Relaxed structures: P63/mmc InSe(0001) on P42/nmc Zn3P2(101)

8 cells of InSe(0001) on 1 of Zn3P2(101), with [11-20] along [010]; the film is strained by −0.7% and −0.7% in the plane and +0.6% along its normal. The learned potential PET-MAD placed the film on the substrate, for up to three pairs of terminations. DFT then relaxed up to 6 Å on each side of the interface, with the rest of the substrate held and the rest of the film rigid, and the same atoms of each slab alone.

The interface (48 In, 64 P, 48 Se and 96 Zn atoms), relaxed in r2SCAN+rVV10:
256
Lattice="7.9961 0 0 0 13.848 0 0 0 64" pbc="T T F"
Zn 3.99 0.078 7.476
Zn 2.076 3.5 7.691
Zn 5.915 3.505 7.702
Zn 7.989 7.026 7.819
Zn 2.036 10.293 7.843
Zn 5.957 10.292 7.84
P 3.995 2.299 7.901
P 7.993 2.301 7.875
Zn 3.992 6.855 7.891
P 5.908 12.666 7.943
P 1.933 5.781 8.02
P 6.049 5.785 8.023
P 7.995 9.306 8.032
P 2.079 12.667 7.955
P 3.997 9.169 8.055
Zn 7.989 12.013 9.013
Zn 1.447 0.809 9.107
Zn 6.541 0.803 9.103
Zn 0.007 4.313 9.15
Zn 3.998 11.918 9.226
Zn 4 2.48 10.272
Zn 2.255 5.923 10.385
Zn 5.741 5.92 10.389
Zn 3.998 8.908 10.402
Zn 7.994 9.009 10.367
P 3.993 4.599 11.301
P 0 11.59 11.326
P 2.04 1.19 11.355
P 5.956 1.19 11.355
P 7.993 4.655 11.388
P 1.964 8.093 11.385
P 6.028 8.093 11.386
P 3.998 11.498 11.481
Zn 0.001 0.025 11.9
Zn 3.998 13.799 11.92
Zn 1.973 10.582 12.021
Zn 6.023 10.582 12.021
Zn 1.739 3.373 12.223
Zn 6.257 3.373 12.223
Zn 0 6.738 12.323
Zn 3.998 4.797 13.632
Zn 2.259 8.162 13.732
Zn 5.737 8.162 13.732
Zn 2.025 0.953 13.934
Zn 5.971 0.953 13.934
Zn 3.998 11.52 14.127
Zn 0 11.601 14.067
P 0 0.041 14.579
P 2.03 3.442 14.585
P 5.967 3.442 14.585
P 0 6.89 14.632
P 3.998 6.879 14.64
P 1.969 10.366 14.585
P 6.028 10.366 14.585
P 3.998 13.814 14.632
Zn 0 2.626 15.52
Zn 1.738 5.599 15.545
Zn 6.259 5.599 15.545
Zn 0 9.017 15.545
Zn 3.998 2.542 15.577
Zn 3.998 7.135 16.939
Zn 2.261 10.553 16.939
Zn 5.736 10.553 16.939
Zn 0 13.609 16.907
Zn 3.998 13.526 16.964
P 0 9.273 17.843
P 0 2.337 17.852
P 3.998 2.263 17.904
P 2.03 5.786 17.899
P 5.967 5.786 17.899
P 3.998 9.261 17.852
P 1.969 12.71 17.899
P 6.028 12.71 17.899
Zn 0 4.632 18.357
Zn 3.998 4.551 18.417
Zn 1.973 1.351 18.55
Zn 6.023 1.351 18.55
Zn 1.739 7.99 18.751
Zn 6.257 7.99 18.751
Zn 0 11.355 18.851
Zn 3.998 9.414 20.161
Zn 2.259 12.779 20.261
Zn 5.737 12.779 20.261
Zn 2.025 5.57 20.462
Zn 5.971 5.57 20.462
Zn 0 2.37 20.596
Zn 3.998 2.289 20.655
P 1.969 1.135 21.113
P 6.028 1.135 21.113
P 0 4.658 21.108
P 2.03 8.059 21.113
P 5.967 8.059 21.113
P 3.998 4.583 21.16
P 0 11.508 21.16
P 3.998 11.496 21.169
Zn 0 7.243 22.048
Zn 3.998 7.16 22.105
Zn 1.738 10.216 22.074
Zn 6.259 10.216 22.074
Zn 0 13.634 22.073
Zn 0 4.378 23.435
Zn 2.261 1.322 23.467
Zn 5.736 1.322 23.467
Zn 3.998 4.295 23.492
Zn 3.998 11.752 23.467
P 0 0.042 24.372
P 3.998 0.03 24.38
P 1.969 3.479 24.427
P 6.028 3.479 24.427
P 3.998 6.88 24.433
P 0 6.955 24.38
P 2.03 10.403 24.427
P 5.967 10.403 24.427
Zn 0 9.249 24.885
Zn 3.998 9.168 24.945
Zn 1.973 5.968 25.078
Zn 6.023 5.968 25.078
Zn 1.739 12.607 25.28
Zn 6.257 12.607 25.28
Zn 0 2.124 25.38
Zn 3.998 0.183 26.689
Zn 2.259 3.548 26.789
Zn 5.737 3.548 26.789
Zn 2.054 10.245 27.023
Zn 5.944 10.245 27.023
Zn 3.999 6.933 27.087
Zn 0 6.992 27.121
P 0.001 9.305 27.529
P 2.017 12.702 27.637
P 5.982 12.702 27.637
P 0.001 2.331 27.7
P 3.998 2.272 27.653
P 6.023 5.75 27.653
P 1.974 5.75 27.653
P 3.999 9.197 27.715
Zn 1.724 1.013 28.649
Zn 6.273 1.014 28.648
Zn 0.001 11.871 28.642
Zn 0.001 4.456 28.682
Zn 3.999 11.848 28.663
Zn 0.002 8.797 29.773
Zn 3.999 2.599 29.91
Zn 2.521 6.086 29.922
Zn 5.479 6.085 29.922
Zn 4 8.844 30.042
P 2.038 1.146 30.991
P 5.96 1.147 30.991
P 0.001 4.652 31.026
P 1.923 8.089 31.03
P 6.077 8.088 31.03
P 4 11.489 30.97
P 0.002 11.585 30.968
P 3.999 4.636 31.137
Zn 0.001 0.037 31.27
Zn 1.969 10.479 31.278
Zn 6.031 10.479 31.278
Zn 4 13.781 31.309
Zn 1.9 3.42 31.422
Zn 6.098 3.421 31.422
Zn 0.002 6.848 31.7
Se 4.003 6.91 34.093
Se 2.003 3.441 34.23
Se 6.002 3.441 34.23
Se 2.009 10.371 34.202
Se 5.996 10.371 34.202
Se 0.005 13.836 34.204
Se 4.003 13.823 34.202
Se 0.005 6.899 34.322
In 0.005 2.282 35.505
In 4.003 2.269 35.493
In 2.089 5.766 35.489
In 5.917 5.766 35.489
In 4.003 9.165 35.459
In 0.005 9.266 35.501
In 2.003 12.675 35.486
In 6.003 12.675 35.486
In 0.005 2.291 38.285
In 4.003 2.291 38.281
In 2.011 5.755 38.276
In 5.995 5.755 38.276
In 0.005 9.221 38.283
In 4.003 9.213 38.26
In 2.003 12.678 38.275
In 6.003 12.678 38.275
Se 2.004 3.445 39.555
Se 6.002 3.445 39.555
Se 0.005 6.907 39.555
Se 4.003 6.907 39.555
Se 2.004 10.369 39.555
Se 6.002 10.369 39.555
Se 0.005 13.831 39.555
Se 4.003 13.831 39.555
Se 0.002 2.286 42.7
Se 4.001 2.286 42.7
Se 2.001 5.748 42.7
Se 6 5.748 42.7
Se 0.002 9.21 42.7
Se 4.001 9.21 42.7
Se 2.001 12.672 42.7
Se 6 12.672 42.7
In 2.002 3.44 43.984
In 6 3.44 43.984
In 0.003 6.902 43.984
In 4.001 6.902 43.984
In 2.002 10.364 43.984
In 6 10.364 43.984
In 0.003 13.826 43.984
In 4.001 13.826 43.984
In 2 3.433 46.777
In 5.998 3.433 46.777
In 0.001 6.895 46.777
In 3.999 6.895 46.777
In 2 10.357 46.777
In 5.998 10.357 46.777
In 0.001 13.819 46.777
In 3.999 13.819 46.777
Se 0.002 2.28 48.059
Se 4 2.28 48.059
Se 2.001 5.742 48.059
Se 5.999 5.742 48.059
Se 0.002 9.204 48.059
Se 4 9.204 48.059
Se 2.001 12.666 48.059
Se 5.999 12.666 48.059
Se 2.004 3.438 51.203
Se 6.002 3.438 51.203
Se 0.005 6.899 51.203
Se 4.003 6.899 51.203
Se 2.004 10.362 51.203
Se 6.002 10.362 51.203
Se 0.005 13.823 51.203
Se 4.003 13.823 51.203
In 0.004 2.283 52.486
In 4.003 2.283 52.486
In 2.003 5.745 52.486
In 6.002 5.745 52.486
In 0.004 9.207 52.486
In 4.003 9.207 52.486
In 2.003 12.669 52.486
In 6.002 12.669 52.486
In 0.015 2.289 55.28
In 4.013 2.289 55.28
In 2.014 5.751 55.28
In 6.012 5.751 55.28
In 0.015 9.213 55.28
In 4.013 9.213 55.28
In 2.014 12.675 55.28
In 6.012 12.675 55.28
Se 2.014 3.443 56.565
Se 6.012 3.443 56.565
Se 0.015 6.905 56.565
Se 4.013 6.905 56.565
Se 2.014 10.367 56.565
Se 6.012 10.367 56.565
Se 0.015 13.829 56.565
Se 4.013 13.829 56.565

The strained slab of P63/mmc InSe(0001) alone (48 In and 48 Se atoms), relaxed in r2SCAN+rVV10:
96
Lattice="7.9961 0 0 0 13.848 0 0 0 35.84" pbc="T T F"
Se 2.011 3.456 6.735
Se 6.008 3.457 6.736
Se 0.012 6.918 6.736
Se 4.009 6.919 6.734
Se 2.01 10.381 6.735
Se 6.008 10.382 6.735
Se 0.012 13.843 6.735
Se 4.009 13.841 6.735
In 0.011 2.303 8.021
In 4.01 2.301 8.021
In 2.01 5.764 8.021
In 6.008 5.765 8.021
In 0.011 9.227 8.021
In 4.009 9.228 8.021
In 2.01 12.689 8.021
In 6.008 12.69 8.021
In 0.006 2.297 10.814
In 4.004 2.296 10.814
In 2.006 5.758 10.814
In 6.003 5.758 10.814
In 0.006 9.22 10.814
In 4.004 9.22 10.814
In 2.006 12.682 10.814
In 6.003 12.682 10.814
Se 2.005 3.45 12.096
Se 6.003 3.45 12.096
Se 0.006 6.913 12.096
Se 4.004 6.913 12.096
Se 2.005 10.375 12.096
Se 6.003 10.375 12.096
Se 0.006 13.837 12.096
Se 4.004 13.837 12.096
Se 0.004 2.291 15.241
Se 4.002 2.291 15.241
Se 2.003 5.753 15.241
Se 6.001 5.753 15.241
Se 0.004 9.215 15.241
Se 4.002 9.215 15.241
Se 2.003 12.677 15.241
Se 6.001 12.677 15.241
In 2.003 3.446 16.525
In 6.001 3.446 16.525
In 0.004 6.908 16.525
In 4.002 6.908 16.525
In 2.003 10.37 16.525
In 6.001 10.37 16.525
In 0.004 13.832 16.525
In 4.002 13.832 16.525
In 2.002 3.438 19.318
In 6 3.438 19.318
In 0.003 6.9 19.318
In 4.001 6.9 19.318
In 2.002 10.362 19.318
In 6 10.362 19.318
In 0.003 13.824 19.318
In 4.001 13.824 19.318
Se 0.003 2.285 20.6
Se 4.001 2.285 20.6
Se 2.002 5.747 20.6
Se 6 5.747 20.6
Se 0.003 9.209 20.6
Se 4.001 9.209 20.6
Se 2.002 12.671 20.6
Se 6 12.671 20.6
Se 2.005 3.443 23.744
Se 6.003 3.443 23.744
Se 0.006 6.905 23.744
Se 4.004 6.905 23.744
Se 2.005 10.367 23.744
Se 6.003 10.367 23.744
Se 0.006 13.829 23.744
Se 4.004 13.829 23.744
In 0.006 2.289 25.028
In 4.004 2.289 25.028
In 2.005 5.751 25.028
In 6.003 5.751 25.028
In 0.006 9.213 25.028
In 4.004 9.213 25.028
In 2.005 12.675 25.028
In 6.003 12.675 25.028
In 0.016 2.294 27.821
In 4.014 2.294 27.821
In 2.015 5.756 27.821
In 6.013 5.756 27.821
In 0.016 9.218 27.821
In 4.014 9.218 27.821
In 2.015 12.68 27.821
In 6.013 12.68 27.821
Se 2.015 3.449 29.106
Se 6.013 3.449 29.106
Se 0.016 6.911 29.106
Se 4.014 6.911 29.106
Se 2.015 10.373 29.106
Se 6.013 10.373 29.106
Se 0.016 13.835 29.106
Se 4.014 13.835 29.106

The interface (48 In, 64 P, 48 Se and 96 Zn atoms), relaxed in r2SCAN+rVV10:
256
Lattice="7.9961 0 0 0 13.848 0 0 0 64" pbc="T T F"
Zn 3.99 2.341 7.482
Zn 2.095 5.818 7.608
Zn 5.899 5.82 7.621
Zn 7.99 9.309 7.63
Zn 7.989 0.063 7.682
P 3.995 4.592 7.827
P 7.994 4.665 7.786
Zn 3.993 9.12 7.815
P 1.929 8.082 7.985
P 6.055 8.087 7.99
P 3.996 11.482 7.974
P 7.995 11.6 8.032
P 2.009 1.184 8.055
P 5.972 1.184 8.053
Zn 3.988 13.731 8.595
Zn 6.51 3.259 9.049
Zn 2.007 11.125 9.05
Zn 5.986 11.123 9.049
Zn 1.484 3.262 9.052
Zn 0.009 6.584 9.163
Zn 4.001 4.733 10.231
Zn 5.741 8.148 10.399
Zn 2.256 8.154 10.394
Zn 1.996 0.828 10.485
Zn 5.997 0.828 10.482
Zn 7.988 11.659 10.775
Zn 3.994 11.535 10.912
P 7.994 0.072 11.332
P 2.037 3.471 11.311
P 5.958 3.473 11.311
P 3.991 6.839 11.295
P 1.956 10.328 11.322
P 6.027 10.327 11.322
P 3.997 13.847 11.348
P 7.992 6.903 11.399
Zn 0 2.626 12.231
Zn 3.998 2.542 12.288
Zn 1.738 5.599 12.257
Zn 6.259 5.599 12.257
Zn 0 9.017 12.256
Zn 2.261 10.553 13.65
Zn 5.736 10.553 13.65
Zn 0 13.609 13.618
Zn 3.998 7.135 13.65
Zn 3.998 13.526 13.675
P 0 2.337 14.563
P 3.998 2.263 14.616
P 2.03 5.786 14.61
P 5.967 5.786 14.61
P 0 9.273 14.555
P 3.998 9.261 14.563
P 1.969 12.71 14.61
P 6.028 12.71 14.61
Zn 0 4.632 15.069
Zn 3.998 4.551 15.128
Zn 1.973 1.351 15.261
Zn 6.023 1.351 15.261
Zn 1.739 7.99 15.463
Zn 6.257 7.99 15.463
Zn 0 11.355 15.563
Zn 3.998 9.414 16.872
Zn 2.259 12.779 16.972
Zn 5.737 12.779 16.972
Zn 2.025 5.57 17.174
Zn 5.971 5.57 17.174
Zn 0 2.37 17.307
Zn 3.998 2.289 17.366
P 1.969 1.135 17.825
P 6.028 1.135 17.825
P 0 4.658 17.819
P 2.03 8.059 17.825
P 5.967 8.059 17.825
P 3.998 4.583 17.872
P 0 11.508 17.872
P 3.998 11.496 17.88
Zn 0 7.243 18.76
Zn 3.998 7.16 18.817
Zn 1.738 10.216 18.785
Zn 6.259 10.216 18.785
Zn 0 13.634 18.785
Zn 0 4.378 20.147
Zn 2.261 1.322 20.178
Zn 5.736 1.322 20.178
Zn 3.998 4.295 20.204
Zn 3.998 11.752 20.179
P 0 0.042 21.083
P 3.998 0.03 21.092
P 1.969 3.479 21.139
P 6.028 3.479 21.139
P 3.998 6.88 21.144
P 0 6.955 21.092
P 2.03 10.403 21.139
P 5.967 10.403 21.139
Zn 0 9.249 21.597
Zn 3.998 9.168 21.656
Zn 1.973 5.968 21.79
Zn 6.023 5.968 21.79
Zn 1.739 12.607 21.991
Zn 6.257 12.607 21.991
Zn 0 2.124 22.091
Zn 3.998 0.183 23.401
Zn 2.259 3.548 23.501
Zn 5.737 3.548 23.501
Zn 2.025 10.187 23.702
Zn 5.971 10.187 23.702
Zn 0 6.987 23.835
Zn 3.998 6.906 23.895
P 0 9.275 24.348
P 0 2.276 24.4
P 3.998 2.265 24.408
P 1.969 5.752 24.353
P 6.028 5.752 24.353
P 3.998 9.2 24.4
P 2.03 12.676 24.353
P 5.967 12.676 24.353
Zn 1.738 0.985 25.313
Zn 6.259 0.985 25.313
Zn 0 4.403 25.313
Zn 3.998 11.777 25.345
Zn 0 11.86 25.288
Zn 3.998 2.521 26.707
Zn 2.261 5.939 26.707
Zn 5.736 5.939 26.707
Zn 3.998 8.912 26.732
Zn 0 8.995 26.675
P 2.023 1.209 27.639
P 5.975 1.21 27.639
P 3.998 4.636 27.593
P 0.001 4.675 27.65
P 1.971 8.073 27.641
P 6.025 8.073 27.641
P 4 11.476 27.647
P 0.001 11.554 27.603
Zn 0.001 13.84 28.135
Zn 4.001 13.749 28.158
Zn 1.981 10.794 28.534
Zn 6.018 10.792 28.534
Zn 1.738 3.377 28.569
Zn 6.256 3.38 28.568
Zn 0.001 6.787 28.658
Zn 3.996 4.954 29.844
Zn 2.031 0.437 29.937
Zn 5.972 0.44 29.937
Zn 2.468 8.264 29.913
Zn 5.529 8.264 29.913
Zn 0 11.618 30.636
P 0.004 0.057 30.943
P 1.99 10.345 30.939
P 6.008 10.344 30.94
P 2.044 3.45 30.953
P 5.952 3.451 30.952
P 0.001 6.923 31.023
P 4.002 13.805 30.997
P 3.998 6.907 31.159
Zn 3.999 11.488 31.244
Zn 0 2.414 31.361
Zn 3.998 2.28 31.48
Zn 1.907 5.711 31.458
Zn 6.09 5.711 31.456
Zn 0.001 9.134 31.635
Se 4.002 9.243 34.103
Se 2.008 12.683 34.117
Se 5.996 12.683 34.117
Se 0.004 2.303 34.189
Se 4.002 2.297 34.214
Se 1.998 5.765 34.223
Se 6.006 5.764 34.223
Se 0.004 9.239 34.265
In 4.002 11.538 35.433
In 1.994 1.095 35.454
In 6.01 1.095 35.454
In 0.004 4.596 35.495
In 4.002 4.603 35.487
In 2.068 8.103 35.468
In 5.935 8.102 35.468
In 0.004 11.618 35.453
In 2.002 1.148 38.247
In 6.002 1.148 38.247
In 0.004 11.544 38.244
In 4.002 11.54 38.233
In 0.004 4.611 38.268
In 4.002 4.613 38.266
In 2.006 8.079 38.254
In 5.997 8.079 38.254
Se 0.004 2.305 39.53
Se 4.002 2.305 39.53
Se 2.003 5.767 39.53
Se 6.001 5.767 39.53
Se 0.004 9.229 39.53
Se 4.002 9.229 39.53
Se 2.003 12.691 39.53
Se 6.001 12.691 39.53
Se 2.001 1.146 42.674
Se 5.999 1.146 42.674
Se 0.002 4.608 42.674
Se 4 4.608 42.674
Se 2.001 8.07 42.674
Se 5.999 8.07 42.674
Se 0.002 11.532 42.674
Se 4 11.532 42.674
In 0.002 2.3 43.958
In 4 2.3 43.958
In 2.001 5.762 43.958
In 5.999 5.762 43.958
In 0.002 9.224 43.958
In 4 9.224 43.958
In 2.001 12.686 43.958
In 5.999 12.686 43.958
In 0.001 2.293 46.752
In 3.999 2.293 46.752
In 2 5.755 46.752
In 5.998 5.755 46.752
In 0.001 9.217 46.752
In 3.999 9.217 46.752
In 2 12.679 46.752
In 5.998 12.679 46.752
Se 2 1.14 48.034
Se 5.998 1.14 48.034
Se 0.001 4.602 48.034
Se 3.999 4.602 48.034
Se 2 8.064 48.034
Se 5.998 8.064 48.034
Se 0.001 11.526 48.034
Se 3.999 11.526 48.034
Se 0.004 2.297 51.178
Se 4.002 2.297 51.178
Se 2.003 5.759 51.178
Se 6.001 5.759 51.178
Se 0.004 9.221 51.178
Se 4.002 9.221 51.178
Se 2.003 12.683 51.178
Se 6.001 12.683 51.178
In 2.003 1.143 52.461
In 6.001 1.143 52.461
In 0.004 4.605 52.461
In 4.002 4.605 52.461
In 2.003 8.067 52.461
In 6.001 8.067 52.461
In 0.004 11.529 52.461
In 4.002 11.529 52.461
In 2.013 1.149 55.254
In 6.011 1.149 55.254
In 0.014 4.611 55.254
In 4.012 4.611 55.254
In 2.013 8.073 55.254
In 6.011 8.073 55.254
In 0.014 11.535 55.254
In 4.012 11.535 55.254
Se 0.014 2.303 56.539
Se 4.012 2.303 56.539
Se 2.013 5.765 56.539
Se 6.011 5.765 56.539
Se 0.014 9.227 56.539
Se 4.012 9.227 56.539
Se 2.013 12.689 56.539
Se 6.011 12.689 56.539
